Relaxed structures from a DFT study of the reaction C2H5S* + H2 → EtSH + H* at a full inhibitor layer of ethanethiol (bound by EtSH → C2H5S* + ½ H2; 5.9 per nm²) on bare Mo(110)

They can include metastable forms and reference structures, such as a clean host or a free molecule. Learned potentials proposed many of the starting structures, and made any amorphous part.

A slab (C16H41Mo88S8), relaxed in r2SCAN+rVV10 with the first 44 atoms held:
153
Lattice="12.9631 0 0 -6.1003 11.8623 0 0 0 27.5" pbc="T T F"
Mo 6.482 0 6
Mo 9.15 0.539 6
Mo 11.819 1.078 6
Mo 1.525 1.618 6
Mo 4.194 2.157 6
Mo 6.863 2.696 6
Mo 9.532 3.235 6
Mo -0.762 3.774 6
Mo 1.906 4.314 6
Mo 4.575 4.853 6
Mo 7.244 5.392 6
Mo -3.05 5.931 6
Mo -0.381 6.47 6
Mo 2.288 7.01 6
Mo 4.956 7.549 6
Mo 7.625 8.088 6
Mo -2.669 8.627 6
Mo 0 9.166 6
Mo 2.669 9.706 6
Mo 5.338 10.245 6
Mo -4.956 10.784 6
Mo -2.288 11.323 6
Mo 0 0 8.223
Mo 2.669 0.539 8.223
Mo 5.338 1.078 8.223
Mo 8.007 1.618 8.223
Mo 10.676 2.157 8.223
Mo 0.381 2.696 8.223
Mo 3.05 3.235 8.223
Mo 5.719 3.774 8.223
Mo 8.388 4.314 8.223
Mo -1.906 4.853 8.223
Mo 0.763 5.392 8.223
Mo 3.431 5.931 8.223
Mo 6.1 6.47 8.223
Mo 8.769 7.01 8.223
Mo -1.525 7.549 8.223
Mo 1.144 8.088 8.223
Mo 3.813 8.627 8.223
Mo 6.482 9.166 8.223
Mo -3.813 9.706 8.223
Mo -1.144 10.245 8.223
Mo 1.525 10.784 8.223
Mo 4.194 11.323 8.223
Mo 9.134 0.532 10.441
Mo 1.518 1.625 10.447
Mo 4.183 2.153 10.45
Mo 6.883 2.684 10.447
Mo 9.545 3.228 10.443
Mo -0.774 3.806 10.422
Mo -0.373 6.455 10.436
Mo 2.279 7.023 10.439
Mo 7.621 8.078 10.442
Mo -0.015 9.168 10.44
Mo 2.68 9.699 10.44
Mo -2.277 11.307 10.423
Mo 6.479 0 10.453
Mo 11.815 1.072 10.462
Mo 1.933 4.323 10.503
Mo 4.577 4.84 10.461
Mo 7.243 5.393 10.476
Mo 9.889 5.93 10.457
Mo 4.937 7.54 10.473
Mo -2.671 8.624 10.453
Mo 5.348 10.256 10.472
Mo -4.975 10.786 10.455
Mo 0.312 2.696 12.544
Mo 2.695 0.504 12.561
Mo 5.341 1.041 12.615
Mo 8.005 1.641 12.63
Mo 10.656 2.164 12.58
Mo 5.664 3.735 12.566
Mo -1.875 4.869 12.644
Mo 6.153 6.497 12.643
Mo 8.79 7.028 12.634
Mo -1.522 7.556 12.61
Mo 1.134 8.091 12.591
Mo 3.815 8.618 12.618
Mo 6.477 9.169 12.635
Mo -3.818 9.685 12.607
Mo -1.146 10.238 12.613
Mo 1.525 10.773 12.607
Mo 4.192 11.33 12.621
Mo 0.011 0.028 12.728
Mo 8.413 4.307 12.718
Mo 0.742 5.41 12.655
Mo 2.984 3.16 12.754
Mo 3.441 5.933 12.759
H 9.052 2.755 13.783
S 1.54 1.654 14.329
S 6.909 0.349 14.443
S 4.286 4.397 14.405
S -2.307 8.984 14.442
S 7.687 5.848 14.46
S 2.546 7.502 14.475
S 5.653 10.605 14.459
S -0.525 4.748 14.697
H -0.016 6.947 15.57
H 3.16 9.457 15.693
H 8.763 0.735 15.893
C -0.639 6.129 15.935
H -1.675 6.466 15.941
C 3.256 8.398 15.947
H -1.495 10.725 15.877
H 3.802 1.093 16.046
H 9.86 4.688 16.004
H 4.317 8.145 15.97
H -0.498 9.266 15.984
C -1.523 9.642 16.005
H 12.055 0.439 16.113
C 7.69 0.872 16.054
H 7.483 1.939 16.146
H 8.937 7.087 16.093
H -5.64 11.159 16.078
C 6.236 11.246 16.116
C 1.815 1.909 16.154
H 2.086 2.961 16.242
C 4.352 4.814 16.21
H 4.715 5.843 16.233
C 8.32 6.191 16.181
H 6.27 3.901 16.49
H -3.524 11.792 16.538
C 2.892 0.969 16.642
H 0.852 1.754 16.641
H 3.323 4.795 16.575
C 9.089 5 16.712
H 7.439 6.427 16.782
H 4.921 2.84 16.891
C 5.278 3.869 16.943
H 8.432 4.145 16.878
H 1.245 10.864 17.079
C 7.166 0.07 17.225
C 2.531 8.045 17.227
H 1.466 8.274 17.15
C -2.278 9.226 17.249
H 5.902 9.434 17.245
H -3.329 9.519 17.189
H 0.843 5.277 17.254
C -0.191 5.627 17.293
C 5.645 10.494 17.288
H 4.557 10.583 17.307
H 6.091 0.215 17.356
H -2.239 8.145 17.396
H 2.628 6.984 17.463
H -0.811 4.793 17.628
H 3.127 1.155 17.694
H 9.569 5.252 17.662
H 5.365 4.154 17.995
H -0.249 6.421 18.045
H 2.942 8.619 18.063
H -1.844 9.703 18.134
H 7.664 0.374 18.15
H 6.033 10.898 18.227
